Relaxed crystal structures

Ba8Rh2H (C2/m), relaxed in r2SCAN+rVV10:
{"group": "C2/m", "cell": {"a": 14.579, "b": 9.066, "c": 7.474, "beta": 91.73}, "sites": [["Ba", "4i", 0.125, 0, 0.2855], ["Ba", "4i", 0.3773, 0, 0.6906], ["Ba", "8j", 0.1344, 0.2364, 0.8317], ["Rh", "4i", 0.2635, 0, 0.9955], ["H", "2a", 0, 0, 0]]}

Ba2LaPt (P4/nmm), relaxed in r2SCAN+rVV10:
{"group": "P4/nmm", "origin": 2, "cell": {"a": 4.23, "c": 20.081}, "sites": [["Ba", "2c", 0.25, 0.25, 0.0882], ["Ba", "2c", 0.25, 0.25, 0.7318], ["La", "2c", 0.25, 0.25, 0.4324], ["Pt", "2c", 0.25, 0.25, 0.5779]]}

Ba2LaRh (P4/nmm), relaxed in r2SCAN+rVV10:
{"group": "P4/nmm", "origin": 2, "cell": {"a": 4.156, "c": 19.614}, "sites": [["Ba", "2c", 0.25, 0.25, 0.0885], ["Ba", "2c", 0.25, 0.25, 0.7283], ["La", "2c", 0.25, 0.25, 0.4321], ["Rh", "2c", 0.25, 0.25, 0.581]]}

Ba2PrPt (P4/nmm), relaxed in r2SCAN+rVV10:
{"group": "P4/nmm", "origin": 2, "cell": {"a": 4.21, "c": 20.068}, "sites": [["Ba", "2c", 0.25, 0.25, 0.0888], ["Ba", "2c", 0.25, 0.25, 0.7301], ["Pr", "2c", 0.25, 0.25, 0.4338], ["Pt", "2c", 0.25, 0.25, 0.5786]]}

Ba2LaPt (P4/nmm), relaxed in vdW-DF3-opt2:
{"group": "P4/nmm", "origin": 2, "cell": {"a": 4.221, "c": 19.23}, "sites": [["Ba", "2c", 0.25, 0.25, 0.0849], ["Ba", "2c", 0.25, 0.25, 0.7406], ["La", "2c", 0.25, 0.25, 0.428], ["Pt", "2c", 0.25, 0.25, 0.5808]]}

BaAuSn (Imm2), relaxed in r2SCAN+rVV10:
{"group": "Imm2", "cell": {"a": 4.96, "b": 8.178, "c": 8.487}, "sites": [["Ba", "2a", 0, 0, 0], ["Ba", "2b", 0, 0.5, 0.0831], ["Au", "4d", 0, 0.2205, 0.3774], ["Sn", "4d", 0, 0.3112, 0.7105]]}

Ba3Cd2Bi2Sb2 (C2/m), relaxed in r2SCAN+rVV10:
{"group": "C2/m", "cell": {"a": 18.139, "b": 4.95, "c": 7.723, "beta": 112.47}, "sites": [["Ba", "2a", 0, 0, 0], ["Ba", "4i", 0.1387, 0, 0.5979], ["Cd", "4i", 0.3336, 0, 0.0295], ["Bi", "4i", 0.2084, 0, 0.204], ["Sb", "4i", 0.4984, 0, 0.3151]]}

BaRhPb (C2/m), relaxed in r2SCAN+rVV10:
{"group": "C2/m", "cell": {"a": 12.63, "b": 4.722, "c": 5.822, "beta": 100.82}, "sites": [["Ba", "4i", 0.124, 0, 0.3276], ["Rh", "4i", 0.2049, 0, 0.8892], ["Pb", "4i", 0.4039, 0, 0.1768]]}

BaRhPb (Pnma), relaxed in r2SCAN+rVV10:
{"group": "Pnma", "cell": {"a": 7.913, "b": 4.788, "c": 8.303}, "sites": [["Ba", "4c", 0.0336, 0.25, 0.6722], ["Rh", "4c", 0.2962, 0.25, 0.385], ["Pb", "4c", 0.1484, 0.25, 0.0714]]}

Ba2Ni2Cu (R-3m), relaxed in r2SCAN+rVV10:
{"group": "R-3m", "cell": {"a": 4.189, "c": 27.378}, "sites": [["Ba", "6c", 0, 0, 0.4236], ["Ni", "6c", 0, 0, 0.3239], ["Cu", "3a", 0, 0, 0]]}

BaZnPb (P63/mmc), relaxed in r2SCAN+rVV10:
{"group": "P6_3/mmc", "cell": {"a": 4.772, "c": 9.813}, "sites": [["Ba", "2a", 0, 0, 0], ["Zn", "2c", "1/3", "2/3", 0.25], ["Pb", "2d", "1/3", "2/3", 0.75]]}

BaZnPb (P63/mmc), relaxed in vdW-DF3-opt2:
{"group": "P6_3/mmc", "cell": {"a": 4.827, "c": 9.659}, "sites": [["Ba", "2a", 0, 0, 0], ["Zn", "2c", "1/3", "2/3", 0.25], ["Pb", "2d", "1/3", "2/3", 0.75]]}
